Relaxed structures: P4/nmm WO3(001) on Pm-3m LaAlO3(100)

2 cells of WO3(001) on 4 of LaAlO3(100), with [1-10] along [010]; the film is strained by +0.7% and +0.7% in the plane and +0.1% along its normal. The learned potential PET-MAD placed the film on the substrate, for up to three pairs of terminations. DFT then relaxed up to 6 Å on each side of the interface, with the rest of the substrate held and the rest of the film rigid, and the same atoms of each slab alone.

The strained slab of P4/nmm WO3(001) alone (72 O and 24 W atoms), relaxed in r2SCAN+rVV10:
96
Lattice="7.5497 0 0 0 7.5497 0 0 0 38.4" pbc="T T F"
O 5.927 3.691 7.316
O 2.132 7.445 7.316
W 5.978 3.745 8.999
W 2.079 7.393 8.999
O 2.137 5.514 9.249
O 5.923 5.621 9.249
O 0.202 7.452 9.249
O 2.14 1.812 9.29
O 5.92 1.774 9.29
O 0.308 3.683 9.25
O 4.01 3.685 9.29
O 4.049 7.45 9.29
W 2.195 3.627 9.665
W 5.863 7.511 9.665
O 5.927 3.689 11.304
O 2.133 7.446 11.304
O 2.158 3.665 11.389
O 5.901 7.472 11.389
W 5.917 3.681 13.048
W 2.142 7.455 13.048
O 2.137 1.793 13.316
O 5.922 1.794 13.317
O 0.254 3.689 13.32
O 4.03 3.678 13.32
O 2.148 5.569 13.317
O 5.912 5.568 13.316
O 0.256 7.452 13.32
O 4.029 7.463 13.32
W 2.142 3.681 13.566
W 5.917 7.456 13.566
O 5.916 3.68 15.241
O 2.141 7.455 15.241
O 2.142 3.681 15.318
O 5.917 7.456 15.318
W 5.917 3.681 16.994
W 2.142 7.456 16.994
O 2.137 1.793 17.241
O 5.922 1.794 17.242
O 0.254 3.689 17.245
O 4.03 3.678 17.244
O 2.148 5.569 17.242
O 5.912 5.568 17.241
O 0.256 7.452 17.244
O 4.029 7.463 17.245
W 2.142 3.681 17.49
W 5.917 7.456 17.49
O 2.142 3.681 19.243
O 5.916 3.68 19.166
O 2.141 7.455 19.166
O 5.917 7.456 19.243
W 5.917 3.681 20.918
W 2.142 7.456 20.918
O 2.137 1.793 21.165
O 5.922 1.794 21.167
O 0.254 3.689 21.17
O 4.03 3.678 21.169
O 2.148 5.569 21.167
O 5.912 5.568 21.165
O 0.256 7.452 21.169
O 4.029 7.463 21.17
W 2.142 3.681 21.415
W 5.917 7.456 21.415
O 5.916 3.68 23.091
O 2.141 7.455 23.091
O 2.142 3.681 23.168
O 5.917 7.456 23.168
W 5.917 3.681 24.843
W 2.142 7.456 24.843
O 2.137 1.793 25.09
O 5.922 1.794 25.091
O 0.254 3.689 25.095
O 4.03 3.678 25.094
O 2.148 5.569 25.091
O 5.912 5.568 25.09
O 0.256 7.452 25.094
O 4.029 7.463 25.095
W 2.142 3.681 25.34
W 5.917 7.456 25.34
O 2.141 3.683 27.093
O 5.919 3.679 27.085
O 2.145 7.454 27.085
O 5.915 7.458 27.093
W 5.928 3.678 28.8
W 2.153 7.452 28.8
O 2.129 1.758 29.197
O 5.917 1.826 29.195
O 0.217 3.688 29.197
O 4.062 3.674 29.201
O 5.904 5.533 29.197
O 2.142 5.601 29.195
O 0.287 7.449 29.201
O 3.992 7.463 29.197
W 2.155 3.678 29.461
W 5.93 7.452 29.461
O 2.142 3.684 31.143
O 5.917 7.459 31.143

The interface (20 Al, 20 La, 132 O and 24 W atoms), relaxed in r2SCAN+rVV10:
196
Lattice="7.5497 0 0 0 7.5497 0 0 0 57.6" pbc="T T F"
O 5.663 3.775 6.736
O 1.887 1.883 8.041
La 3.934 3.773 8.029
La 7.397 3.777 8.027
O 1.878 5.673 8.042
O 5.656 1.515 8.19
O 5.662 6.032 8.191
La 3.807 -0.001 8.309
La 7.521 7.549 8.309
O 5.663 3.773 9.821
O 1.889 0 10.007
O 0 1.873 10.022
Al 1.887 1.929 9.972
O 3.774 1.874 10.025
Al 1.886 5.62 9.973
O 0 5.674 10.027
O 3.774 5.673 10.023
Al 5.662 1.863 10.051
O 1.887 3.775 10.107
Al 5.662 5.685 10.052
O 5.662 7.548 10.313
La 0.033 0.003 11.945
La 3.739 0.002 11.944
O 1.886 1.855 11.921
O 5.664 2.01 11.923
La 0.015 3.777 11.914
La 3.756 3.777 11.913
O 5.661 5.537 11.922
O 1.888 5.694 11.921
O 1.887 0 13.81
O 5.662 0 13.81
O 0 1.887 13.81
Al 1.887 1.887 13.81
O 3.775 1.887 13.81
Al 5.662 1.887 13.81
O 1.887 3.775 13.81
O 5.662 3.775 13.81
O 0 5.662 13.81
Al 1.887 5.662 13.81
O 3.775 5.662 13.81
Al 5.662 5.662 13.81
La 0 0 15.697
La 3.775 0 15.697
O 1.887 1.887 15.697
O 5.662 1.887 15.697
La 0 3.775 15.697
La 3.775 3.775 15.697
O 1.887 5.662 15.697
O 5.662 5.662 15.697
O 1.887 0 17.585
O 5.662 0 17.585
O 0 1.887 17.585
Al 1.887 1.887 17.585
O 3.775 1.887 17.585
Al 5.662 1.887 17.585
O 1.887 3.775 17.585
O 5.662 3.775 17.585
O 0 5.662 17.585
Al 1.887 5.662 17.585
O 3.775 5.662 17.585
Al 5.662 5.662 17.585
La 0 0 19.472
La 3.775 0 19.472
O 1.887 1.887 19.472
O 5.662 1.887 19.472
La 0 3.775 19.472
La 3.775 3.775 19.472
O 1.887 5.662 19.472
O 5.662 5.662 19.472
O 5.658 3.772 21.239
Al 1.886 1.877 21.338
O 1.883 7.545 21.33
O 3.776 1.869 21.363
Al 5.663 1.915 21.373
O 7.547 1.876 21.358
O 1.89 3.776 21.382
Al 5.661 5.638 21.361
O 0.006 5.671 21.361
Al 1.888 5.67 21.351
O 3.768 5.679 21.354
O 5.665 0.006 21.481
O 1.882 1.838 23.208
O 5.655 5.433 23.234
La 0.068 0.006 23.288
La 3.706 0.009 23.283
O 5.665 2.146 23.309
La 0.061 3.769 23.275
La 3.713 3.768 23.273
O 1.892 5.7 23.285
O 5.66 7.544 24.899
Al 1.887 1.891 25.041
O 1.887 3.747 25.043
Al 5.659 5.826 24.975
O 1.888 0 25.083
Al 5.661 1.712 25.109
O 3.812 1.967 25.073
O 7.51 1.967 25.084
O 3.927 5.472 25.179
O 7.394 5.475 25.163
Al 1.893 5.62 25.176
O 5.65 2.045 26.999
O 1.857 5.698 27.058
W 5.682 2.077 28.722
W 1.792 5.714 28.767
O 0.009 1.998 28.947
O 5.628 3.936 28.949
O 1.849 0.118 28.966
O 5.623 0.108 28.957
O 3.723 2.004 28.961
O 1.844 3.836 29.007
O 3.755 5.768 29.002
O 7.461 5.775 28.956
W 1.901 1.945 29.34
W 5.574 5.845 29.339
O 5.638 2.008 30.951
O 1.837 5.767 30.962
O 1.872 1.958 31.063
O 5.621 5.809 31.06
W 5.627 1.999 32.709
W 1.852 5.776 32.718
O 1.848 0.112 32.973
O 5.633 0.113 32.974
O 3.741 1.996 32.976
O 7.514 2.007 32.977
O 1.858 3.888 32.974
O 5.623 3.886 32.973
O 3.739 5.782 32.977
O 7.516 5.771 32.976
W 1.853 2 33.222
W 5.628 5.774 33.222
O 5.627 1.999 34.898
O 1.852 5.774 34.898
O 1.853 2 34.975
O 5.628 5.774 34.975
W 5.628 1.999 36.65
W 1.853 5.774 36.65
O 1.848 0.112 36.897
O 5.633 0.113 36.899
O 3.741 1.996 36.901
O 7.514 2.007 36.902
O 1.858 3.888 36.899
O 5.623 3.886 36.897
O 3.739 5.782 36.902
O 7.516 5.771 36.901
W 1.853 2 37.147
W 5.628 5.774 37.147
O 5.627 1.999 38.823
O 1.852 5.774 38.823
O 1.853 2 38.9
O 5.628 5.774 38.9
W 5.628 1.999 40.575
W 1.853 5.774 40.575
O 1.848 0.112 40.822
O 5.633 0.113 40.823
O 3.741 1.996 40.826
O 7.514 2.007 40.827
O 1.858 3.888 40.823
O 5.623 3.886 40.822
O 3.739 5.782 40.827
O 7.516 5.771 40.826
W 1.853 2 41.072
W 5.628 5.774 41.072
O 5.627 1.999 42.747
O 1.852 5.774 42.747
O 1.853 2 42.825
O 5.628 5.774 42.825
W 5.628 1.999 44.5
W 1.853 5.774 44.5
O 1.848 0.112 44.747
O 5.633 0.113 44.748
O 1.858 3.888 44.748
O 5.623 3.886 44.747
O 3.741 1.996 44.75
O 7.514 2.007 44.751
O 3.739 5.782 44.751
O 7.516 5.771 44.75
W 1.853 2 44.996
W 5.628 5.774 44.996
O 1.851 2.002 46.749
O 5.63 1.998 46.742
O 1.855 5.773 46.742
O 5.626 5.777 46.749
W 5.638 1.996 48.456
W 1.863 5.771 48.456
O 1.839 0.077 48.853
O 5.628 0.144 48.852
O 3.772 1.992 48.857
O 7.477 2.007 48.853
O 1.853 3.919 48.852
O 5.614 3.852 48.853
O 3.702 5.781 48.853
O 7.547 5.767 48.857
W 1.866 1.996 49.118
W 5.641 5.771 49.118
O 1.853 2.002 50.8
O 5.627 5.777 50.8
